Relaxed structures from a DFT study of the Σ3 (55-1)/(117)[1-10] asymmetric tilt grain boundary in CsCl-type RhAl

They can include metastable forms and reference structures, such as a clean host or a free molecule. Learned potentials proposed many of the starting structures, and made any amorphous part.

One form of the boundary (122 Al and 122 Rh atoms), relaxed in r2SCAN:
244
Lattice="8.4246 0 0.0004 2.1061 15.0409 0.0011 -1.9992 3.8107 26.2414" pbc="T T T"
Al 1.053 7.52 0
Al 5.265 7.52 0
Rh 3.158 8.989 0.204
Rh 7.379 8.99 0.201
Al 9.481 10.449 0.417
Al 5.269 10.452 0.424
Rh 3.162 11.935 0.623
Rh 7.375 11.934 0.62
Al 5.266 13.398 0.831
Al 9.481 13.408 0.841
Rh 3.16 14.892 1.037
Rh 7.371 14.887 1.03
Al 7.372 1.334 1.249
Al 3.156 1.342 1.256
Rh 1.045 2.805 1.434
Rh 5.269 2.808 1.442
Al 3.153 4.289 1.674
Al 7.369 4.288 1.668
Rh 1.045 5.761 1.882
Rh 5.261 5.751 1.857
Al 3.156 7.22 2.114
Al 7.372 7.225 2.105
Rh 1.056 8.704 2.276
Rh 5.268 8.695 2.276
Al 3.163 10.185 2.532
Al 7.376 10.179 2.536
Rh 5.272 11.625 2.682
Rh 9.483 11.63 2.683
Al 3.16 13.087 2.938
Al 7.377 13.083 2.938
Rh 5.262 14.576 3.072
Rh 9.482 14.596 3.091
Al 1.052 1.031 3.347
Al 5.265 1.001 3.314
Rh 3.152 2.51 3.485
Rh 7.377 2.52 3.513
Al 1.057 4.002 3.721
Al 5.244 3.991 3.731
Rh 7.394 5.443 3.951
Rh 3.111 5.464 3.954
Al 5.268 6.922 4.232
Al 1.057 6.96 4.301
Rh 3.158 8.436 4.309
Rh 7.38 8.415 4.311
Al 1.055 9.773 4.807
Al 5.273 9.752 4.809
Rh 7.381 11.346 4.772
Rh 3.175 11.356 4.772
Al 5.269 12.835 4.928
Al 9.481 12.837 4.925
Rh 3.155 14.34 5.19
Rh 7.379 14.306 5.187
Al 5.261 15.728 5.364
Rh 5.24 2.174 5.483
Rh 1.077 2.332 5.538
Al 9.497 15.793 5.454
Rh 5.236 5.017 5.942
Al 7.257 3.479 6.07
Al 3.292 6.815 6.149
Al 7.289 6.765 6.145
Al 1.198 4.818 6.404
Al 3.277 2.995 6.754
Rh 1.092 11.268 6.761
Rh 5.302 11.256 6.762
Rh 3.192 9.211 7.069
Rh 7.422 9.196 7.059
Al 3.212 15.684 7.349
Rh 1.095 7.123 7.434
Al 7.409 15.667 7.357
Rh 5.303 7.156 7.634
Al 5.315 13.655 7.577
Al 9.541 13.657 7.577
Rh 7.428 5.091 7.948
Rh 3.235 5.138 7.976
Al 3.203 11.632 7.978
Al 7.413 11.624 7.974
Rh 1.121 3.03 8.324
Rh 5.341 3.035 8.301
Al 1.095 9.494 8.466
Al 5.314 9.5 8.484
Rh 5.315 15.992 8.73
Rh 9.535 15.969 8.723
Al 3.185 7.529 8.935
Al 7.436 7.503 8.92
Rh 3.221 13.946 9.157
Rh 7.417 13.944 9.154
Al 1.102 5.423 9.319
Al 5.338 5.394 9.348
Rh 1.102 11.925 9.573
Rh 5.316 11.917 9.577
Al 3.225 3.329 9.732
Al 7.433 3.319 9.725
Rh 3.202 9.864 9.995
Rh 7.427 9.858 9.991
Al 3.211 16.328 10.182
Al 7.43 16.343 10.162
Rh 1.102 7.794 10.42
Rh 5.319 7.802 10.453
Al 1.106 14.28 10.584
Al 5.32 14.274 10.597
Rh 3.205 5.73 10.846
Rh 7.436 5.729 10.848
Al 3.209 12.214 11.012
Al 7.424 12.21 11.01
Rh 1.109 3.656 11.227
Rh 5.323 3.656 11.23
Al 1.104 10.164 11.425
Al 5.318 10.159 11.427
Rh 5.323 16.642 11.664
Rh 9.531 16.642 11.664
Al 3.215 8.097 11.863
Al 7.422 8.095 11.865
Rh 3.212 14.587 12.101
Rh 7.426 14.591 12.096
Al 1.108 6.025 12.283
Al 5.32 6.028 12.28
Rh 1.104 12.523 12.484
Rh 5.32 12.52 12.489
Al 3.214 3.964 12.693
Al 7.428 3.963 12.693
Rh 3.211 10.456 12.902
Rh 7.427 10.456 12.911
Al 1.107 1.907 13.118
Al 5.319 1.905 13.122
Rh 1.106 8.397 13.331
Rh 5.321 8.398 13.339
Al 1.104 14.89 13.548
Al 5.319 14.889 13.548
Rh 3.213 6.333 13.753
Rh 7.429 6.33 13.757
Al 3.212 12.825 13.962
Al 7.424 12.828 13.958
Rh 1.107 4.263 14.146
Rh 5.321 4.266 14.14
Al 1.111 10.759 14.376
Al 5.318 10.757 14.378
Rh -0.998 2.211 14.577
Rh 3.21 2.211 14.577
Al 3.215 8.694 14.814
Al 7.429 8.689 14.816
Rh 3.209 15.197 15.011
Rh 7.423 15.197 15.014
Al 1.109 6.644 15.231
Al 5.323 6.639 15.23
Rh 1.097 13.124 15.394
Rh 5.328 13.123 15.395
Al 3.213 4.579 15.645
Al 7.427 4.573 15.657
Rh 3.214 11.051 15.788
Rh 7.431 11.06 15.821
Al 1.103 2.51 16.08
Al 5.322 2.525 16.059
Rh 1.105 8.995 16.25
Rh 5.331 8.99 16.246
Al 1.1 15.535 16.516
Al 5.308 15.524 16.509
Rh 3.217 6.936 16.665
Rh 7.43 6.928 16.668
Al 7.431 13.43 16.922
Al 3.195 13.459 16.893
Rh 1.115 4.91 17.087
Rh 5.312 4.907 17.084
Al 5.348 11.324 17.306
Al 1.096 11.35 17.321
Rh -1.002 2.884 17.518
Rh 3.218 2.861 17.512
Al 3.219 9.354 17.758
Al 7.438 9.359 17.775
Rh 3.192 15.818 17.94
Rh 7.412 15.824 17.918
Al 1.119 7.229 18.268
Al 5.33 7.221 18.263
Rh 5.298 13.716 18.265
Rh 1.105 13.762 18.293
Rh 3.229 11.697 18.608
Al -1.008 5.196 18.664
Al 3.218 5.199 18.664
Rh 7.438 11.73 18.807
Al 1.123 3.187 18.885
Al 5.321 3.17 18.892
Rh 5.341 9.642 19.173
Rh 1.111 9.658 19.182
Rh 3.23 7.598 19.479
Rh 7.44 7.585 19.48
Al 5.256 15.858 19.487
Al 7.334 14.035 19.837
Al 5.241 12.038 20.093
Al 1.243 12.088 20.096
Al 1.276 15.375 20.171
Rh 3.297 13.836 20.299
Rh 7.456 16.521 20.704
Al -0.964 3.06 20.787
Rh 3.293 16.679 20.758
Al 3.271 3.125 20.877
Rh 1.154 4.548 21.054
Rh 5.378 4.514 21.051
Al -0.949 6.016 21.316
Al 3.263 6.019 21.313
Al 3.259 9.101 21.432
Al 7.478 9.081 21.434
Rh 1.151 7.507 21.469
Rh 5.358 7.497 21.469
Rh 1.153 10.438 21.93
Rh 5.374 10.417 21.932
Al 7.476 11.893 21.94
Al 3.265 11.932 22.01
Rh 1.138 13.41 22.29
Rh 5.422 13.389 22.287
Al 3.289 14.862 22.51
Al 7.476 14.852 22.52
Rh 1.155 16.334 22.728
Rh 5.38 16.343 22.757
Al 7.48 17.822 22.894
Al 3.267 17.852 22.927
Rh -0.949 4.258 23.15
Rh 3.27 4.278 23.17
Al 1.155 5.77 23.304
Al 5.372 5.766 23.303
Rh -0.951 7.223 23.559
Rh 3.261 7.229 23.559
Al 1.156 8.674 23.705
Al 5.369 8.668 23.709
Rh 7.477 10.149 23.965
Rh 3.265 10.159 23.966
Al 1.161 11.628 24.136
Al 5.376 11.633 24.127
Rh 3.272 13.102 24.385
Rh 7.488 13.092 24.36
Al 1.164 14.566 24.573
Al 5.38 14.564 24.567
Rh 3.263 16.045 24.799
Rh 7.488 16.048 24.807
Al 1.161 17.52 24.993
Al 5.376 17.511 24.985
Rh 1.161 3.966 25.211
Rh 5.373 3.961 25.205
Al -0.948 5.446 25.4
Al 3.267 5.455 25.411
Rh 1.157 6.919 25.622
Rh 5.371 6.919 25.618
Al -0.948 8.404 25.824
Al 3.264 8.402 25.817
Rh 1.153 9.863 26.04
Rh 5.375 9.865 26.037

One form of the boundary (120 Al and 120 Rh atoms), relaxed in r2SCAN:
240
Lattice="8.4246 0 0.0036 -2.1061 15.0409 -0.0004 4.2001 5.92 25.8283" pbc="T T T"
Al 2.106 -0.001 0
Rh 0.006 1.468 0.204
Rh 4.206 1.468 0.203
Al 2.106 2.925 0.418
Al 6.318 2.931 0.422
Rh 0 4.413 0.621
Rh 4.212 4.412 0.621
Al 2.107 5.881 0.833
Al 6.317 5.88 0.831
Rh 0 7.367 1.031
Rh 4.213 7.37 1.035
Al 2.107 8.862 1.256
Al 6.318 8.864 1.259
Rh 0 10.331 1.441
Rh 4.212 10.328 1.433
Al 2.108 11.81 1.672
Al 6.317 11.811 1.672
Rh 0 13.272 1.857
Rh 4.212 13.282 1.877
Al 2.107 14.742 2.114
Al 6.317 14.741 2.113
Rh 2.106 1.172 2.285
Rh 6.318 1.183 2.271
Al 4.211 2.661 2.533
Al 8.425 2.66 2.534
Rh 2.107 4.104 2.68
Rh 6.317 4.107 2.682
Al 0 5.562 2.936
Al 4.212 5.565 2.935
Rh 2.109 7.06 3.077
Rh 6.315 7.062 3.077
Al 0 8.528 3.316
Al 4.212 8.555 3.343
Rh 2.11 10.039 3.498
Rh 6.314 10.04 3.499
Al 0 11.517 3.739
Al 4.212 11.52 3.714
Rh 2.146 12.983 3.948
Rh 6.278 12.982 3.948
Al 0 14.434 4.236
Al 4.212 14.483 4.295
Rh 6.311 15.948 4.314
Rh 2.112 15.952 4.315
Al 2.104 2.23 4.814
Al 6.319 2.254 4.813
Rh 4.209 3.835 4.772
Rh 8.427 3.829 4.771
Al 2.105 5.313 4.922
Al 6.319 5.315 4.921
Rh 4.212 6.816 5.191
Rh 8.425 6.787 5.19
Al 2.114 8.228 5.374
Al 6.31 8.229 5.373
Rh 0 9.709 5.49
Rh 4.212 9.853 5.535
Rh -0.001 12.523 5.951
Al 1.988 14.31 6.143
Al 6.436 14.308 6.143
Al 4.211 12.346 6.379
Al 2.01 10.61 6.642
Al 6.415 10.616 6.635
Rh 2.106 3.746 6.762
Rh 6.316 3.757 6.762
Rh 4.221 1.694 7.063
Rh 8.416 1.694 7.061
Al 4.211 8.175 7.342
Al 8.425 8.158 7.351
Rh 4.212 14.655 7.427
Al 2.111 6.15 7.57
Al 6.313 6.153 7.571
Rh 0 14.689 7.635
Al 4.211 4.122 7.975
Al 8.424 4.123 7.972
Rh 2.095 12.659 7.97
Rh 6.328 12.66 7.97
Rh 4.211 10.572 8.314
Rh 8.424 10.576 8.319
Al 2.106 1.995 8.485
Al 6.318 1.988 8.466
Rh 2.109 8.497 8.724
Rh 6.314 8.497 8.723
Al 2.126 15.061 8.929
Al 6.297 15.061 8.928
Rh 8.424 6.448 9.148
Rh 4.211 6.451 9.149
Al 4.212 12.969 9.319
Al 8.424 12.941 9.357
Rh 2.106 4.418 9.571
Rh 6.318 4.424 9.571
Al 2.108 10.873 9.745
Al 6.314 10.873 9.745
Rh 4.218 2.363 9.996
Rh 8.418 2.363 9.995
Al 4.212 8.829 10.185
Al 8.424 8.84 10.172
Rh 4.212 15.338 10.423
Rh 0 15.347 10.457
Al 2.105 6.777 10.587
Al 6.318 6.778 10.587
Rh 2.115 13.273 10.841
Rh 6.308 13.273 10.84
Al 4.212 4.715 11.008
Al 8.423 4.713 11.009
Rh 4.212 11.2 11.229
Rh 8.424 11.2 11.24
Al 2.106 2.663 11.432
Al 6.318 2.665 11.431
Rh 2.104 9.146 11.674
Rh 6.319 9.148 11.677
Al 2.103 15.64 11.869
Al 6.321 15.641 11.867
Rh 4.213 7.087 12.088
Rh 8.423 7.089 12.084
Al 4.212 13.572 12.284
Al 8.424 13.574 12.283
Rh 2.105 5.019 12.479
Rh 6.318 5.022 12.488
Al 2.106 11.512 12.696
Al 6.317 11.512 12.699
Rh 4.214 2.961 12.913
Rh 8.421 2.96 12.913
Al 8.424 9.449 13.13
Al 4.212 9.45 13.128
Rh 4.212 15.94 13.338
Rh 8.424 15.943 13.347
Al 2.105 7.387 13.543
Al 6.318 7.389 13.543
Rh 2.107 13.873 13.743
Rh 6.317 13.875 13.738
Al 4.209 5.32 13.96
Al 8.427 5.321 13.958
Rh 4.211 11.813 14.15
Rh 8.425 11.815 14.152
Al 4.212 18.297 14.395
Al 8.424 18.299 14.394
Rh 2.106 9.761 14.587
Rh 6.318 9.762 14.598
Al 2.106 16.249 14.818
Al 6.317 16.247 14.818
Rh 4.221 7.689 14.987
Rh 8.414 7.689 14.986
Al 4.211 14.184 15.239
Al 8.425 14.185 15.239
Rh 6.318 5.624 15.403
Rh 10.53 5.615 15.369
Al 6.318 12.133 15.642
Al 2.106 12.122 15.654
Rh 2.112 18.599 15.832
Rh 6.311 18.599 15.83
Al 4.215 10.088 16.082
Al 8.421 10.089 16.081
Rh 4.212 16.538 16.255
Rh 8.424 16.543 16.255
Al 2.106 8.021 16.469
Al 6.318 7.993 16.507
Rh 2.105 14.513 16.679
Rh 6.318 14.511 16.678
Al 4.232 5.901 16.898
Al 8.403 5.901 16.898
Rh 4.216 12.465 17.103
Rh 8.42 12.465 17.103
Al 8.424 18.967 17.342
Al 4.211 18.974 17.36
Rh 2.106 10.386 17.508
Rh 6.318 10.39 17.513
Rh 4.202 8.302 17.857
Rh 8.434 8.302 17.857
Al 2.105 16.839 17.855
Al 6.319 16.839 17.852
Rh 10.53 6.273 18.192
Al 4.217 14.809 18.255
Al 8.419 14.812 18.256
Rh 6.318 6.307 18.399
Al 2.104 12.803 18.475
Al 6.319 12.787 18.485
Rh 2.113 19.267 18.765
Rh 6.309 19.268 18.764
Rh 4.213 17.204 19.064
Rh 8.423 17.216 19.064
Al 4.114 10.346 19.191
Al 8.52 10.352 19.184
Al 6.318 8.616 19.448
Al 4.093 6.653 19.683
Al 8.541 6.652 19.683
Rh 10.53 8.438 19.876
Rh 6.317 11.108 20.291
Rh 10.529 11.253 20.337
Al 4.219 12.732 20.453
Al 8.415 12.734 20.453
Rh 6.318 14.146 20.635
Rh 2.104 14.175 20.636
Al 4.211 15.647 20.906
Al 8.424 15.649 20.904
Al 4.21 18.708 21.014
Al 8.425 18.731 21.012
Rh 2.102 17.132 21.056
Rh 6.321 17.127 21.055
Rh 4.218 5.014 21.512
Rh 8.417 5.01 21.511
Al 6.318 6.478 21.532
Al 10.53 6.528 21.59
Rh 4.251 7.98 21.878
Rh 8.384 7.979 21.878
Al 6.318 9.442 22.112
Al 10.529 9.445 22.088
Rh 4.215 10.922 22.327
Rh 8.419 10.923 22.328
Al 6.317 12.407 22.484
Al 10.529 12.433 22.51
Rh 4.214 13.9 22.75
Rh 8.42 13.901 22.75
Al 6.317 15.397 22.891
Al 10.53 15.399 22.891
Rh 4.212 16.854 23.145
Rh 8.423 16.858 23.146
Al 2.105 18.302 23.293
Al 6.318 18.301 23.293
Rh 8.423 19.79 23.541
Rh 4.212 19.778 23.555
Al 4.212 6.221 23.713
Al 8.423 6.22 23.713
Rh 6.317 7.68 23.95
Rh 10.529 7.69 23.969
Al 4.212 9.151 24.154
Al 8.422 9.151 24.154
Rh 6.317 10.633 24.393
Rh 10.529 10.631 24.385
Al 4.212 12.098 24.568
Al 8.422 12.1 24.571
Rh 6.317 13.591 24.792
Rh 10.53 13.594 24.795
Al 4.212 15.081 24.995
Al 8.422 15.08 24.994
Rh 6.317 16.549 25.206
Rh 10.53 16.549 25.205
Al 4.211 18.031 25.404
Al 8.424 18.037 25.408
Rh 6.324 19.494 25.623
Rh 10.523 19.494 25.623
Al 10.529 5.922 25.826

One form of the boundary (112 Al and 112 Rh atoms), relaxed in r2SCAN:
224
Lattice="8.4246 0 0.0003 -2.1061 15.0409 0.0069 -2.1097 -0.8816 24.1635" pbc="T T T"
Rh -1.053 8.995 0.207
Rh 3.159 8.992 0.203
Al 1.055 10.456 0.418
Al 5.264 10.455 0.419
Rh -1.053 11.943 0.623
Rh 3.159 11.94 0.626
Al 1.054 13.415 0.839
Al 5.264 13.413 0.84
Rh -1.053 14.893 1.036
Rh 3.159 14.89 1.04
Al 3.16 1.331 1.252
Al 7.371 1.332 1.254
Rh 1.055 2.803 1.438
Rh 5.264 2.802 1.439
Al 3.159 4.282 1.671
Al 7.372 4.274 1.662
Rh 1.053 5.755 1.87
Rh 5.266 5.754 1.87
Al -1.053 7.215 2.086
Al 3.159 7.222 2.104
Rh 1.048 8.698 2.277
Rh 5.27 8.698 2.277
Al -1.053 10.181 2.518
Al 3.159 10.19 2.529
Rh 1.052 11.638 2.685
Rh 5.266 11.638 2.686
Al -1.053 13.109 2.933
Al 3.159 13.098 2.953
Rh 1.055 14.591 3.102
Rh 5.264 14.591 3.101
Al 1.053 1.012 3.343
Al 5.266 1.008 3.346
Rh 3.159 2.507 3.498
Rh 7.372 2.509 3.497
Al 1.055 3.988 3.736
Al 5.263 3.987 3.736
Rh -1.053 5.443 3.921
Rh 3.159 5.449 3.94
Al 1.063 6.936 4.279
Al 5.256 6.936 4.279
Rh -1.053 8.404 4.324
Rh 3.159 8.425 4.305
Al 1.103 9.818 4.689
Al 5.215 9.818 4.688
Rh -1.053 11.332 4.751
Rh 3.159 11.366 4.796
Al 1.05 12.838 4.947
Al 5.269 12.838 4.947
Rh -1.053 14.31 5.201
Rh 3.159 14.311 5.222
Al 7.372 0.749 5.47
Al 3.159 0.752 5.472
Rh 1.052 2.215 5.515
Rh 5.267 2.215 5.513
Rh 1.057 5.039 5.966
Rh 5.262 5.039 5.966
Al -1.053 3.523 6.126
Al 3.16 3.535 6.083
Al -1.052 6.653 6.113
Al 3.158 6.777 6.159
Al -1.053 9.435 6.618
Rh 0.993 11.194 6.772
Rh 5.324 11.193 6.771
Rh 3.157 9.208 7.079
Al 1.052 0.651 7.376
Al 5.265 0.654 7.377
Rh 0.991 7.255 7.572
Rh 5.328 7.258 7.566
Al 1.048 13.654 7.59
Al 5.268 13.654 7.588
Rh -1.053 5.159 7.999
Rh 3.157 5.151 7.977
Al 3.158 11.615 7.965
Al -1.054 11.724 8.063
Rh 1.049 3.043 8.288
Rh 5.268 3.04 8.278
Al 1.099 9.539 8.563
Al 5.217 9.54 8.562
Rh 3.159 0.926 8.735
Rh 7.37 0.925 8.735
Al 3.16 7.525 8.936
Al -1.054 7.527 8.976
Rh 3.158 13.929 9.134
Rh -1.054 13.967 9.175
Al 1.054 5.425 9.301
Al 5.262 5.427 9.295
Rh 1.05 11.93 9.58
Rh 5.266 11.931 9.579
Al -1.055 3.327 9.69
Al 3.159 3.33 9.685
Rh -1.053 9.885 10.015
Rh 3.157 9.89 10.035
Al 1.052 1.342 10.168
Al 5.264 1.328 10.158
Rh 1.045 7.834 10.441
Rh 5.271 7.833 10.436
Al 1.058 14.297 10.604
Al 5.258 14.297 10.604
Rh 3.158 5.752 10.833
Rh -1.054 5.742 10.852
Al 3.158 12.235 11.04
Al -1.054 12.236 11.051
Rh 1.053 3.684 11.224
Rh 5.263 3.679 11.208
Al 1.046 10.193 11.484
Al 5.27 10.196 11.479
Rh -1.055 1.624 11.667
Rh 3.159 1.624 11.666
Al -1.054 8.122 11.893
Al 3.158 8.118 11.885
Rh 1.052 -0.432 12.082
Rh 5.264 -0.438 12.075
Al 5.264 6.048 12.271
Al 1.052 6.053 12.279
Rh 1.051 12.546 12.498
Rh 5.265 12.547 12.497
Al -1.06 3.975 12.685
Al 3.164 3.978 12.68
Rh 3.157 10.486 12.94
Rh -1.053 10.492 12.956
Al 1.052 1.935 13.124
Al 5.264 1.934 13.113
Rh 1.052 8.418 13.331
Rh 5.264 8.428 13.312
Al -1.048 -0.127 13.56
Al 3.152 -0.127 13.56
Rh -1.062 6.337 13.728
Rh 3.164 6.337 13.723
Al -1.054 12.843 14.006
Al 3.157 12.828 13.996
Rh 1.052 4.28 14.129
Rh 5.263 4.286 14.149
Al 1.051 10.841 14.479
Al 5.264 10.843 14.474
Rh -1.056 2.24 14.585
Rh 3.16 2.241 14.584
Al -1.052 8.744 14.869
Al 3.156 8.745 14.863
Rh 1.052 0.242 15.03
Rh 5.264 0.203 14.989
Al 1.05 6.646 15.228
Al 5.264 6.643 15.188
Rh -3.16 13.245 15.429
Rh 1.05 13.244 15.429
Al -1.007 4.631 15.602
Al 3.111 4.631 15.601
Rh -1.058 11.13 15.886
Rh 3.161 11.128 15.876
Al 5.264 2.446 16.1
Al 1.051 2.555 16.199
Rh 1.052 9.02 16.187
Rh 5.263 9.011 16.165
Al -1.058 0.516 16.576
Al 3.161 0.517 16.574
Rh -1.118 6.912 16.598
Rh 3.219 6.916 16.592
Al -1.055 13.517 16.787
Al 3.157 13.519 16.788
Rh 1.052 4.963 17.085
Rh -1.114 2.977 17.393
Rh 3.216 2.977 17.392
Al 5.263 4.736 17.546
Al 1.051 7.393 18.005
Al 5.263 10.648 18.038
Al 5.261 7.518 18.051
Al 1.05 10.636 18.08
Rh -1.052 9.131 18.198
Rh 3.153 9.131 18.197
Rh 3.157 11.955 18.649
Rh -1.057 11.955 18.651
Al -3.163 13.421 18.694
Al 1.051 13.419 18.692
Rh 1.05 -0.141 18.942
Rh 5.262 -0.139 18.963
Al -1.059 1.332 19.217
Al 3.16 1.333 19.217
Rh 1.051 2.805 19.368
Rh 5.263 2.839 19.413
Al -1.005 4.353 19.476
Al 3.107 4.353 19.475
Rh 5.263 5.766 19.84
Rh 1.05 5.746 19.859
Al -1.046 7.234 19.884
Al 3.147 7.234 19.885
Rh 1.05 8.722 20.224
Rh 5.263 8.728 20.243
Al -1.054 10.183 20.428
Al 3.155 10.183 20.428
Rh -3.163 11.662 20.667
Rh 1.051 11.663 20.666
Al -1.056 13.163 20.818
Al 3.157 13.159 20.821
Rh -1.054 -0.421 21.063
Rh 3.155 -0.421 21.062
Al 1.051 1.072 21.211
Al 5.263 1.062 21.231
Rh -1.057 2.532 21.478
Rh 3.158 2.532 21.479
Al 1.051 3.981 21.635
Al 5.263 3.99 21.646
Rh -1.061 5.473 21.887
Rh 3.162 5.473 21.887
Al 1.05 6.949 22.06
Al 5.263 6.956 22.078
Rh -1.056 8.417 22.294
Rh 3.157 8.416 22.294
Al -3.162 9.896 22.502
Al 1.05 9.889 22.493
Rh -1.054 11.369 22.725
Rh 3.155 11.368 22.726
Al -3.161 12.839 22.91
Al 1.05 12.839 22.912
Rh 1.051 -0.72 23.124
Rh 5.262 -0.723 23.128
Al -1.054 0.758 23.324
Al 3.155 0.756 23.325
Rh 1.051 2.231 23.538
Rh 5.263 2.228 23.541
Al -1.054 3.715 23.745
Al 3.155 3.715 23.746
Rh 1.05 5.179 23.961
Rh 5.263 5.176 23.957
Al -1.055 6.639 24.163
Al 3.155 6.65 24.164

One form of the boundary (60 Al and 60 Rh atoms), relaxed in r2SCAN:
120
Lattice="4.2123 0 0 -2.1061 15.0409 0.0023 -2.1061 -5.9088 25.8778" pbc="T T T"
Al 2.106 0 0
Rh 0 1.462 0.238
Al 2.106 2.906 0.461
Rh 0 4.389 0.684
Al 2.106 5.88 0.86
Rh 0 7.37 1.021
Al 2.106 8.87 1.211
Rh 0 10.347 1.393
Al 2.106 11.824 1.64
Rh 0 13.278 1.822
Al 0 -0.276 2.089
Rh 2.106 1.151 2.297
Al 0 2.602 2.604
Rh 2.106 4.097 2.778
Al 0 5.553 2.936
Rh 2.106 7.095 3.057
Al 0 8.601 3.253
Rh 2.106 10.056 3.454
Al 0 11.566 3.787
Rh -2.106 13.057 3.848
Rh 0 0.823 4.424
Al 2.106 2.195 4.582
Al 2.106 -0.738 4.825
Rh 0 3.737 4.99
Al 2.106 5.379 5.014
Rh 0 6.833 5.021
Rh 0 9.655 5.464
Al 2.106 8.163 5.615
Al -2.106 11.375 5.628
Rh 0 -1.158 6.484
Al 0 5.412 6.901
Al 2.106 3.39 7.04
Rh 0 11.897 7.002
Al 0 1.287 7.113
Rh -2.106 9.823 7.463
Al 2.106 -0.73 7.8
Rh 0 7.752 7.779
Rh 2.106 5.66 8.203
Al -2.106 12.216 8.377
Rh 0 3.577 8.498
Rh 2.106 1.593 8.839
Al 0 10.126 8.765
Al -2.106 8.044 9.175
Rh 0 -0.434 9.339
Al 0 6.032 9.622
Rh 0 12.545 9.836
Al 2.106 3.933 9.984
Rh -2.106 10.451 10.292
Al 0 1.882 10.358
Rh 0 8.386 10.698
Al 2.106 -0.141 10.778
Rh -2.106 6.324 11.106
Al 0 -2.208 11.247
Rh 0 4.258 11.466
Al 0 10.762 11.698
Rh 2.106 2.201 11.855
Al -2.106 8.688 12.136
Rh 0 0.148 12.272
Al 0 6.626 12.553
Rh 2.106 -1.915 12.713
Al -2.106 4.568 12.939
Rh -2.106 11.051 13.165
Al 0 2.51 13.325
Rh 0 8.988 13.607
Al 2.106 0.448 13.743
Rh -2.106 6.935 14.024
Al 0 -1.626 14.181
Rh 0 4.878 14.413
Al 0 11.344 14.632
Rh 2.106 2.812 14.773
Al -2.106 9.277 15.1
Rh 0 0.75 15.181
Al 0 7.254 15.521
Rh 2.106 -1.315 15.586
Al -2.106 5.203 15.894
Rh 0 -3.409 16.043
Al 0 3.104 16.257
Rh 0 9.57 16.54
Al 2.106 1.092 16.704
Rh -2.106 7.543 17.04
Al 0 -0.99 17.114
Rh 0 5.559 17.381
Al 2.106 -3.08 17.502
Rh -2.106 3.476 17.676
Rh 0 1.384 18.1
Al -2.106 9.866 18.079
Rh 2.106 -0.687 18.415
Al -2.106 5.746 18.838
Al 0 7.849 18.766
Rh 0 -2.761 18.876
Al 0 3.724 18.978
Rh 0 10.294 19.395
Al 2.106 -2.239 20.251
Al -2.106 0.973 20.263
Rh 0 -0.519 20.415
Rh 0 2.303 20.858
Al -2.106 3.757 20.865
Rh 0 5.399 20.889
Al -2.106 9.874 21.054
Al -2.106 6.941 21.296
Rh 0 8.313 21.454
Rh 2.106 -3.921 22.031
Al 0 -2.43 22.092
Rh -2.106 -0.92 22.424
Al 0 0.535 22.626
Rh -2.106 2.041 22.822
Al 0 3.583 22.943
Rh -2.106 5.039 23.101
Al 0 6.534 23.274
Rh -2.106 7.985 23.582
Al 0 9.412 23.789
Rh 0 -4.142 24.056
Al -2.106 -2.688 24.239
Rh 0 -1.211 24.486
Al -2.106 0.266 24.667
Rh 0 1.766 24.858
Al -2.106 3.256 25.019
Rh 0 4.747 25.195
Al -2.106 6.23 25.417
Rh 0 7.674 25.64
